Relaxed crystal structures

UCo2 (Fd-3m), relaxed in r2SCAN:
{"group": "Fd-3m", "origin": 2, "cell": {"a": 6.883}, "sites": [["U", "8a", 0.125, 0.125, 0.125], ["Co", "16d", 0.5, 0.5, 0.5]]}
